Relaxed structures from a DFT study of NH2 adsorbed on Si0.5Ge0.5(100)-(2×1), with one H on each dimer atom

They can include metastable forms and reference structures, such as a clean host or a free molecule. Learned potentials proposed many of the starting structures, and made any amorphous part.

A slab (Ge28H26NSi28, net moment 1 μB), relaxed in r2SCAN+rVV10 with the first 32 atoms held:
83
Lattice="11.0667 0 0 0 11.0667 0 0 0 28" pbc="T T F"
H 3.598 0.842 5.015
H 9.121 0.841 5.006
H 4.704 1.916 5.021
H 10.257 1.954 5.036
H 0.807 3.582 5.037
H 6.372 3.599 5.017
H 1.93 4.685 5.029
H 7.483 4.721 5.046
H 9.133 6.326 5.044
H 3.584 6.371 5
H 4.724 7.489 5.036
H 10.237 7.505 5.044
H 0.831 9.102 5.049
H 6.342 9.119 5.042
H 1.928 10.234 5.017
H 7.467 10.225 5.018
Ge 2.767 0 5.959
Ge 8.3 0 5.959
Si 0 2.767 5.959
Ge 5.533 2.767 5.959
Ge 2.767 5.533 5.959
Si 8.3 5.533 5.959
Si 0 8.3 5.959
Si 5.533 8.3 5.959
Si 1.383 1.383 7.343
Ge 6.917 1.383 7.343
Si 4.15 4.15 7.343
Ge 9.683 4.15 7.343
Si 1.383 6.917 7.343
Si 6.917 6.917 7.343
Ge 4.15 9.683 7.343
Ge 9.683 9.683 7.343
Si 2.743 2.799 8.673
Si 0.034 5.518 8.705
Ge 5.529 5.538 8.723
Ge 2.753 8.279 8.74
Si 8.267 8.283 8.687
Si 5.543 11.064 8.715
Ge 11.064 0.046 8.758
Ge 8.334 2.739 8.788
Ge 4.145 1.412 10.028
Ge 9.64 6.875 10.032
Si 1.375 4.13 10.094
Si 6.933 4.165 10.057
Si 1.396 9.704 10.053
Ge 6.901 9.659 10.123
Si 9.717 1.398 10.231
Ge 4.155 6.921 10.224
Ge 5.569 2.826 11.431
Si 8.232 5.509 11.423
Ge 11.053 8.322 11.36
Si 2.771 11.063 11.355
Si 0.072 2.77 11.545
Ge 2.712 5.473 11.592
Si 5.543 8.331 11.611
Ge 8.338 11.018 11.596
Si 1.464 1.295 12.818
Ge 9.677 4.221 12.847
Si 4.078 9.775 12.829
Ge 6.838 1.38 12.92
Si 6.955 6.878 12.863
Ge 1.288 6.981 12.915
Si 9.78 9.604 12.905
Ge 4.216 4.124 12.977
Si 4.985 0.451 14.112
Ge 3.262 2.19 14.143
Si 10.526 6.057 14.135
Ge 8.795 7.789 14.127
Ge 2.257 8.878 14.109
Si 0.506 10.598 14.058
Ge 8.37 2.716 14.236
Si 5.47 5.717 14.287
H 4.441 6.707 14.722
H 9.349 1.772 14.981
H 5.34 0.037 15.502
H 10.87 5.66 15.532
H 0.171 10.996 15.457
H 2.83 2.5 15.587
H 8.396 8.17 15.559
H 2.651 8.546 15.557
H 6.96 4.491 15.691
N 6.227 5.188 15.738
H 5.657 5.053 16.561

A slab (Ge28H26NSi28, net moment 1 μB), relaxed in r2SCAN+rVV10 with the first 32 atoms held:
83
Lattice="11.0667 0 0 0 11.0667 0 0 0 28" pbc="T T F"
H 3.598 0.842 5.015
H 9.121 0.841 5.006
H 4.704 1.916 5.021
H 10.257 1.954 5.036
H 0.807 3.582 5.037
H 6.372 3.599 5.017
H 1.93 4.685 5.029
H 7.483 4.721 5.046
H 9.133 6.326 5.044
H 3.584 6.371 5
H 4.724 7.489 5.036
H 10.237 7.505 5.044
H 0.831 9.102 5.049
H 6.342 9.119 5.042
H 1.928 10.234 5.017
H 7.467 10.225 5.018
Ge 2.767 0 5.959
Ge 8.3 0 5.959
Si 0 2.767 5.959
Ge 5.533 2.767 5.959
Ge 2.767 5.533 5.959
Si 8.3 5.533 5.959
Si 0 8.3 5.959
Si 5.533 8.3 5.959
Si 1.383 1.383 7.343
Ge 6.917 1.383 7.343
Si 4.15 4.15 7.343
Ge 9.683 4.15 7.343
Si 1.383 6.917 7.343
Si 6.917 6.917 7.343
Ge 4.15 9.683 7.343
Ge 9.683 9.683 7.343
Si 2.724 2.806 8.674
Si 0.053 5.51 8.704
Ge 5.552 5.527 8.723
Ge 2.736 8.286 8.741
Si 8.256 8.305 8.69
Si 5.549 11.046 8.713
Ge 0.005 0.026 8.76
Ge 8.325 2.759 8.785
Ge 4.117 1.382 9.983
Ge 9.665 6.899 9.984
Si 1.372 4.127 10.137
Si 6.959 4.186 10.102
Si 1.37 9.674 10.098
Si 9.722 1.406 10.183
Ge 4.156 6.915 10.18
Ge 6.904 9.667 10.171
Ge 5.535 2.78 11.361
Si 8.326 5.576 11.419
Ge 11.014 8.28 11.426
Si 2.763 11.051 11.355
Ge 8.34 0.035 11.595
Si 0.028 2.745 11.552
Ge 2.741 5.511 11.592
Si 5.502 8.3 11.608
Si 1.458 1.29 12.813
Si 6.942 6.853 12.84
Si 4.073 9.77 12.834
Ge 6.83 1.446 12.924
Ge 4.222 4.082 12.935
Ge 9.666 4.208 12.872
Si 9.764 9.67 12.9
Ge 1.29 6.948 12.959
Si 5 0.452 14.096
Ge 3.266 2.175 14.13
Si 6.061 5.069 14.116
Ge 2.258 8.871 14.124
Si 0.514 10.602 14.074
Ge 7.781 3.32 14.165
Ge 8.283 8.312 14.155
Si 0.086 5.391 14.325
H 1.123 4.408 14.755
H 7.391 9.166 15.085
H 5.348 0.047 15.489
H 5.715 5.481 15.509
H 0.168 11.015 15.467
H 2.845 2.507 15.57
H 8.162 2.966 15.611
H 2.662 8.561 15.576
N 10.398 5.901 15.781
H 9.682 6.615 15.755
H 10.95 5.966 16.623

A slab (Ge28H26NSi28, net moment 1 μB), relaxed in r2SCAN+rVV10 with the first 32 atoms held:
83
Lattice="11.0667 0 0 0 11.0667 0 0 0 28" pbc="T T F"
H 3.598 0.842 5.015
H 9.121 0.841 5.006
H 4.704 1.916 5.021
H 10.257 1.954 5.036
H 0.807 3.582 5.037
H 6.372 3.599 5.017
H 1.93 4.685 5.029
H 7.483 4.721 5.046
H 9.133 6.326 5.044
H 3.584 6.371 5
H 4.724 7.489 5.036
H 10.237 7.505 5.044
H 0.831 9.102 5.049
H 6.342 9.119 5.042
H 1.928 10.234 5.017
H 7.467 10.225 5.018
Ge 2.767 0 5.959
Ge 8.3 0 5.959
Si 0 2.767 5.959
Ge 5.533 2.767 5.959
Ge 2.767 5.533 5.959
Si 8.3 5.533 5.959
Si 0 8.3 5.959
Si 5.533 8.3 5.959
Si 1.383 1.383 7.343
Ge 6.917 1.383 7.343
Si 4.15 4.15 7.343
Ge 9.683 4.15 7.343
Si 1.383 6.917 7.343
Si 6.917 6.917 7.343
Ge 4.15 9.683 7.343
Ge 9.683 9.683 7.343
Si 2.732 2.787 8.674
Si 0.044 5.529 8.704
Ge 5.532 5.535 8.72
Ge 2.755 8.276 8.744
Si 8.279 8.294 8.686
Si 5.532 11.053 8.716
Ge 11.06 0.049 8.762
Ge 8.331 2.742 8.785
Ge 4.093 1.358 10.031
Ge 9.693 6.928 10.032
Si 1.361 4.119 10.092
Si 6.933 4.166 10.057
Si 1.396 9.704 10.053
Ge 6.914 9.668 10.123
Si 9.711 1.403 10.23
Ge 4.163 6.918 10.225
Ge 5.532 2.775 11.362
Si 8.284 5.549 11.357
Ge 0.022 8.378 11.431
Si 2.72 11.022 11.422
Si 0.046 2.784 11.555
Ge 2.723 5.454 11.578
Si 5.576 8.311 11.604
Ge 8.315 11.05 11.605
Si 1.406 1.305 12.844
Ge 9.631 4.238 12.843
Si 6.993 6.84 12.84
Si 4.136 9.756 12.827
Ge 6.827 1.438 12.923
Ge 4.218 4.07 12.941
Ge 1.296 6.936 12.921
Si 9.742 9.644 12.934
Si 4.997 0.462 14.111
Ge 3.245 2.174 14.141
Ge 7.769 3.33 14.147
Si 6.055 5.08 14.1
Si 10.514 6.047 14.139
Ge 8.791 7.787 14.13
Si 10.951 0.122 14.239
Ge 2.856 8.287 14.184
H 9.975 1.172 14.662
H 3.808 7.375 14.994
H 5.349 0.051 15.503
H 5.72 5.484 15.497
H 10.856 5.647 15.536
H 2.85 2.522 15.587
H 8.173 2.993 15.592
H 8.358 8.133 15.561
H 1.14 9.744 15.663
N 0.47 10.503 15.708
H 0.694 0.059 16.472

A slab (Ge28H26NSi28, net moment 1 μB), relaxed in r2SCAN+rVV10 with the first 32 atoms held:
83
Lattice="11.0667 0 0 0 11.0667 0 0 0 28" pbc="T T F"
H 3.598 0.842 5.015
H 9.121 0.841 5.006
H 4.704 1.916 5.021
H 10.257 1.954 5.036
H 0.807 3.582 5.037
H 6.372 3.599 5.017
H 1.93 4.685 5.029
H 7.483 4.721 5.046
H 9.133 6.326 5.044
H 3.584 6.371 5
H 4.724 7.489 5.036
H 10.237 7.505 5.044
H 0.831 9.102 5.049
H 6.342 9.119 5.042
H 1.928 10.234 5.017
H 7.467 10.225 5.018
Ge 2.767 0 5.959
Ge 8.3 0 5.959
Si 0 2.767 5.959
Ge 5.533 2.767 5.959
Ge 2.767 5.533 5.959
Si 8.3 5.533 5.959
Si 0 8.3 5.959
Si 5.533 8.3 5.959
Si 1.383 1.383 7.343
Ge 6.917 1.383 7.343
Si 4.15 4.15 7.343
Ge 9.683 4.15 7.343
Si 1.383 6.917 7.343
Si 6.917 6.917 7.343
Ge 4.15 9.683 7.343
Ge 9.683 9.683 7.343
Si 2.743 2.8 8.675
Si 0.038 5.517 8.703
Ge 5.529 5.538 8.723
Ge 2.752 8.279 8.741
Si 8.266 8.283 8.688
Si 5.544 11.061 8.713
Ge 11.063 0.047 8.759
Ge 8.334 2.739 8.787
Ge 4.145 1.407 10.025
Ge 9.647 6.874 10.027
Si 1.376 4.131 10.098
Si 6.934 4.165 10.055
Si 1.395 9.705 10.053
Ge 6.899 9.658 10.126
Si 9.715 1.399 10.232
Ge 4.156 6.923 10.226
Ge 5.574 2.815 11.425
Si 8.244 5.505 11.414
Ge 11.05 8.325 11.362
Si 2.768 11.065 11.356
Si 0.065 2.777 11.546
Ge 2.706 5.486 11.596
Si 5.536 8.334 11.616
Ge 8.328 11.026 11.595
Si 1.456 1.299 12.812
Si 6.96 6.876 12.838
Si 4.072 9.778 12.836
Ge 6.847 1.391 12.933
Ge 9.668 4.212 12.856
Ge 1.284 6.99 12.925
Si 9.773 9.613 12.899
Ge 4.2 4.109 12.952
Si 4.987 0.456 14.111
Ge 3.255 2.186 14.138
Si 10.522 6.054 14.132
Ge 8.795 7.789 14.111
Ge 2.246 8.892 14.115
Si 0.495 10.608 14.052
Si 5.614 5.546 14.23
Ge 8.369 2.72 14.274
H 9.367 1.751 14.968
H 6.519 4.659 15.04
N 4.612 6.609 15.151
H 5.332 0.041 15.503
H 10.86 5.668 15.535
H 8.378 8.161 15.545
H 0.159 11.008 15.45
H 2.826 2.514 15.58
H 5.018 7.41 15.611
H 2.595 8.607 15.584
H 3.852 6.237 15.702

A slab (Ge28H26NSi28, net moment 1 μB), relaxed in r2SCAN+rVV10 with the first 32 atoms held:
83
Lattice="11.0667 0 0 0 11.0667 0 0 0 28" pbc="T T F"
H 3.598 0.842 5.015
H 9.121 0.841 5.006
H 4.704 1.916 5.021
H 10.257 1.954 5.036
H 0.807 3.582 5.037
H 6.372 3.599 5.017
H 1.93 4.685 5.029
H 7.483 4.721 5.046
H 9.133 6.326 5.044
H 3.584 6.371 5
H 4.724 7.489 5.036
H 10.237 7.505 5.044
H 0.831 9.102 5.049
H 6.342 9.119 5.042
H 1.928 10.234 5.017
H 7.467 10.225 5.018
Ge 2.767 0 5.959
Ge 8.3 0 5.959
Si 0 2.767 5.959
Ge 5.533 2.767 5.959
Ge 2.767 5.533 5.959
Si 8.3 5.533 5.959
Si 0 8.3 5.959
Si 5.533 8.3 5.959
Si 1.383 1.383 7.343
Ge 6.917 1.383 7.343
Si 4.15 4.15 7.343
Ge 9.683 4.15 7.343
Si 1.383 6.917 7.343
Si 6.917 6.917 7.343
Ge 4.15 9.683 7.343
Ge 9.683 9.683 7.343
Si 2.725 2.805 8.674
Si 0.054 5.509 8.702
Ge 5.55 5.528 8.725
Ge 2.737 8.285 8.739
Si 8.255 8.306 8.691
Si 5.55 11.046 8.715
Ge 0.003 0.027 8.762
Ge 8.326 2.756 8.783
Ge 4.118 1.381 9.985
Ge 9.665 6.897 9.98
Si 1.371 4.126 10.135
Si 6.957 4.18 10.098
Si 1.376 9.676 10.095
Si 9.711 1.4 10.188
Ge 4.164 6.928 10.183
Ge 6.904 9.669 10.175
Ge 5.536 2.777 11.367
Si 8.323 5.57 11.407
Ge 11.016 8.284 11.416
Si 2.766 11.051 11.36
Si 0.024 2.74 11.546
Ge 8.338 0.028 11.61
Ge 2.752 5.511 11.581
Si 5.51 8.305 11.621
Si 1.453 1.292 12.808
Si 6.956 6.852 12.832
Si 4.08 9.777 12.846
Ge 6.822 1.437 12.938
Ge 4.219 4.087 12.932
Ge 9.661 4.2 12.857
Ge 1.313 6.961 12.935
Si 9.764 9.656 12.901
Si 4.983 0.466 14.117
Ge 3.251 2.188 14.12
Si 6.06 5.075 14.104
Ge 2.261 8.876 14.126
Si 0.511 10.601 14.065
Ge 7.777 3.323 14.158
Ge 8.405 8.183 14.215
Si 0.061 5.441 14.269
H 1.032 4.466 14.847
N 7.246 9.292 15.152
H 10.407 6.089 15.399
H 5.256 0.129 15.542
H 5.718 5.488 15.499
H 0.166 11.012 15.46
H 2.823 2.53 15.556
H 8.172 2.985 15.607
H 2.657 8.548 15.576
H 6.527 8.825 15.692
H 7.678 10.007 15.724

A slab (Ge28H26NSi28, net moment 1 μB), relaxed in r2SCAN+rVV10 with the first 32 atoms held:
83
Lattice="11.0667 0 0 0 11.0667 0 0 0 28" pbc="T T F"
H 3.598 0.842 5.015
H 9.121 0.841 5.006
H 4.704 1.916 5.021
H 10.257 1.954 5.036
H 0.807 3.582 5.037
H 6.372 3.599 5.017
H 1.93 4.685 5.029
H 7.483 4.721 5.046
H 9.133 6.326 5.044
H 3.584 6.371 5
H 4.724 7.489 5.036
H 10.237 7.505 5.044
H 0.831 9.102 5.049
H 6.342 9.119 5.042
H 1.928 10.234 5.017
H 7.467 10.225 5.018
Ge 2.767 0 5.959
Ge 8.3 0 5.959
Si 0 2.767 5.959
Ge 5.533 2.767 5.959
Ge 2.767 5.533 5.959
Si 8.3 5.533 5.959
Si 0 8.3 5.959
Si 5.533 8.3 5.959
Si 1.383 1.383 7.343
Ge 6.917 1.383 7.343
Si 4.15 4.15 7.343
Ge 9.683 4.15 7.343
Si 1.383 6.917 7.343
Si 6.917 6.917 7.343
Ge 4.15 9.683 7.343
Ge 9.683 9.683 7.343
Si 2.723 2.806 8.675
Si 0.05 5.511 8.702
Ge 5.535 5.531 8.72
Ge 2.753 8.28 8.741
Si 8.258 8.303 8.687
Si 5.548 11.048 8.715
Ge -0.001 0.047 8.761
Ge 8.332 2.74 8.788
Ge 4.112 1.382 9.988
Ge 9.663 6.897 9.983
Si 1.36 4.12 10.136
Si 6.936 4.167 10.064
Si 1.399 9.707 10.059
Si 9.722 1.404 10.23
Ge 4.164 6.919 10.215
Ge 6.908 9.669 10.168
Si 2.767 -0.001 11.371
Ge 5.536 2.764 11.365
Si 8.288 5.539 11.363
Ge 11.052 8.325 11.351
Si 0.034 2.765 11.597
Ge 2.724 5.49 11.602
Si 5.539 8.304 11.632
Ge 8.349 11.062 11.629
Si 1.45 1.296 12.848
Si 6.99 6.842 12.834
Si 4.089 9.768 12.831
Ge 6.839 1.434 12.933
Ge 4.216 4.084 12.942
Ge 9.635 4.234 12.874
Ge 1.286 6.985 12.911
Si 9.785 9.609 12.902
Si 5.013 0.44 14.105
Ge 3.278 2.17 14.142
Si 6.057 5.087 14.099
Si 10.52 6.069 14.124
Ge 8.793 7.794 14.109
Ge 2.275 8.862 14.11
Si 0.521 10.57 14.066
Ge 7.763 3.334 14.157
H 5.37 0.024 15.493
H 5.709 5.498 15.491
H 10.865 5.725 15.536
H 8.373 8.164 15.541
H 0.184 10.919 15.478
N 11.032 2.696 15.647
H 8.124 3.001 15.616
H 2.667 8.515 15.556
H 10.4 1.996 16.015
H 0.887 2.477 16.011
H 10.758 3.582 16.057
